Relaxed structures from a DFT study of an adlayer of TaCp on Al-terminated Al3Ta(110)

They can include metastable forms and reference structures, such as a clean host or a free molecule. Learned potentials proposed many of the starting structures, and made any amorphous part.

A slab (Al88C45H45Ta33), relaxed in rev-vdW-DF2 with the first 64 atoms held:
211
Lattice="13.8361 0 0 -3.2695 13.4442 0 0 0 27.5" pbc="T T F"
Al 2.39 0.84 6
Al 9.308 0.84 6
Al 0.252 2.521 6
Al 7.17 2.521 6
Al 5.032 4.201 6
Al 11.95 4.201 6
Al 2.893 5.882 6
Al 9.811 5.882 6
Al 0.755 7.562 6
Al 7.673 7.562 6
Al -1.383 9.243 6
Al 5.535 9.243 6
Al 3.397 10.923 6
Al 10.315 10.923 6
Al 1.259 12.604 6
Al 8.177 12.604 6
Al 0 0 7.36
Ta 6.918 0 7.36
Al 4.78 1.681 7.36
Ta 11.698 1.681 7.36
Ta 2.642 3.361 7.36
Al 9.56 3.361 7.36
Al 0.503 5.042 7.36
Ta 7.421 5.042 7.36
Ta -1.635 6.722 7.36
Al 5.283 6.722 7.36
Ta 3.145 8.403 7.36
Al 10.063 8.403 7.36
Al 1.007 10.083 7.36
Ta 7.925 10.083 7.36
Ta -1.131 11.764 7.36
Al 5.787 11.764 7.36
Al 2.39 0.84 8.72
Al 9.308 0.84 8.72
Al 0.252 2.521 8.72
Al 7.17 2.521 8.72
Al 5.032 4.201 8.72
Al 11.95 4.201 8.72
Al 2.893 5.882 8.72
Al 9.811 5.882 8.72
Al 0.755 7.562 8.72
Al 7.673 7.562 8.72
Al -1.383 9.243 8.72
Al 5.535 9.243 8.72
Al 3.397 10.923 8.72
Al 10.315 10.923 8.72
Al 1.259 12.604 8.72
Al 8.177 12.604 8.72
Ta 0 0 10.079
Al 6.918 0 10.079
Ta 4.78 1.681 10.079
Al 11.698 1.681 10.079
Al 2.642 3.361 10.079
Ta 9.56 3.361 10.079
Ta 0.503 5.042 10.079
Al 7.421 5.042 10.079
Al -1.635 6.722 10.079
Ta 5.283 6.722 10.079
Al 3.145 8.403 10.079
Ta 10.063 8.403 10.079
Ta 1.007 10.083 10.079
Al 7.925 10.083 10.079
Al -1.131 11.764 10.079
Ta 5.787 11.764 10.079
Al 2.416 0.86 11.423
Al 0.246 2.528 11.444
Al 7.156 2.519 11.414
Al 11.965 4.18 11.435
Al 2.888 5.873 11.42
Al 9.823 5.888 11.384
Al 0.739 7.557 11.415
Al 7.678 7.556 11.42
Al 5.535 9.222 11.406
Al 10.326 10.919 11.414
Al 1.259 12.603 11.407
Al 9.313 0.821 11.467
Al 5.038 4.214 11.463
Al -1.365 9.257 11.532
Al 3.375 10.912 11.492
Al 8.182 12.605 11.493
Al 9.592 3.313 12.729
Ta 7.481 5.027 12.707
Ta 3.106 8.349 12.718
Al 0.03 0.039 12.759
Ta 6.898 0.035 12.753
Ta 2.662 3.414 12.756
Ta 12.167 6.72 12.758
Ta 7.881 10.064 12.819
Al 5.736 11.73 12.787
Ta -1.096 11.793 12.798
Ta 11.702 1.652 12.852
Al 0.523 5.046 12.921
Al 5.299 6.676 12.924
Al 4.815 1.788 13.039
Al 10.086 8.474 13.079
Al 1.045 10.086 13.057
Al 9.854 5.861 14.01
Al 1.294 12.732 14.026
Al 2.352 0.936 14.083
Al 0.331 2.583 14.124
Al 7.255 2.558 14.096
Al 11.965 4.238 14.107
Al 0.493 7.445 14.142
Al 7.671 7.553 14.089
Al 5.356 9.161 14.062
Al 10.285 11.051 14.055
Al 2.924 5.963 14.163
Al 9.262 0.67 14.287
Al 5.079 4.27 14.31
Al 8.203 12.639 14.297
Al -1.355 9.422 14.402
Al 3.432 11.038 14.391
Ta 9.701 3.173 15.356
Ta 2.482 8.542 15.388
Ta 6.091 11.286 15.443
Ta 13.773 0.186 15.465
Ta 7.658 5.185 15.55
H 4.463 11.983 15.697
H -0.839 12.238 15.808
H 1.046 4.504 16.057
Ta 0.966 10.873 16.062
H 4.953 1.81 16.213
Ta 12.438 2.651 16.205
H 2.745 3.28 16.165
H 2.61 5.53 16.23
C 9.311 1.308 16.292
H -1.276 5.726 16.321
H 2.987 13.196 16.309
C 2.914 6.584 16.367
H 10.933 10.662 16.448
H 5.039 7.259 16.502
H 6.991 8.526 16.526
H 8.809 10.515 16.525
C -1.622 12.471 16.536
H 11.508 0.925 16.618
H 10.505 5.88 16.636
C 0.298 4.243 16.802
Ta -0.057 8.473 16.762
C -2.781 11.692 16.768
C -0.963 4.882 16.933
C 6.856 9.527 16.916
C 7.807 10.575 16.931
H 7.227 1.142 17.036
C 10.571 1.589 17.009
C 4.642 2.483 17.011
C 3.46 3.288 16.986
Ta 5.365 4.74 16.966
C 9.485 5.723 16.968
H 8.72 7.793 16.998
C 2.415 12.578 16.99
C 4.268 6.696 17.08
C 8.519 6.736 17.126
C 1.5 0.267 17.222
H 2.208 1.087 17.234
H 10.639 8.886 17.243
C 8.283 1.218 17.266
C 8.886 4.439 17.285
C 1.849 7.228 17.291
H 3.721 10.807 17.271
H 3.868 0.337 17.362
H 1.009 6.506 17.418
C 5.655 10.012 17.489
C 2.802 11.305 17.489
C 7.18 11.725 17.508
C 1.15 12.875 17.534
C 10.2 12.432 17.616
H 9.461 3.594 17.695
C 7.317 6.167 17.698
H 4.779 9.399 17.671
H 7.601 12.708 17.666
C 0.377 3.221 17.783
C 11.529 8.689 17.834
C 0.244 0.236 17.891
C 7.52 4.714 17.866
C 5.856 11.375 17.853
H 1.235 2.596 17.975
C 12.176 4.254 18.002
H 11.493 6.484 17.983
H 9.296 12.073 18.078
C 5.304 2.711 18.245
C 3.422 4.036 18.194
C 11.985 7.407 18.209
H 6.61 6.783 18.255
C 1.785 10.828 18.345
H 5.139 12.045 18.315
C 10.226 1.522 18.418
H 11.188 4.498 18.378
C 3.936 7.298 18.394
C -1.452 9.642 18.449
H -1.601 10.709 18.431
C 0.747 11.799 18.359
C 13.002 3.225 18.519
H 2.672 4.77 18.477
C 2.609 7.521 18.539
H -0.139 0.948 18.607
C 8.851 1.315 18.551
H 6.23 2.246 18.564
H 7.286 4.174 18.788
H 1.866 9.916 18.916
C 4.569 3.697 18.969
C -0.713 7.546 19.03
H -0.158 11.78 18.954
H 10.928 1.581 19.248
H 4.679 7.515 19.167
C -0.47 8.931 19.189
H 12.764 2.596 19.371
H 8.309 1.266 19.498
H -0.144 6.729 19.47
H 2.147 7.879 19.46
H 0.28 9.373 19.834
H 4.816 4.091 19.952
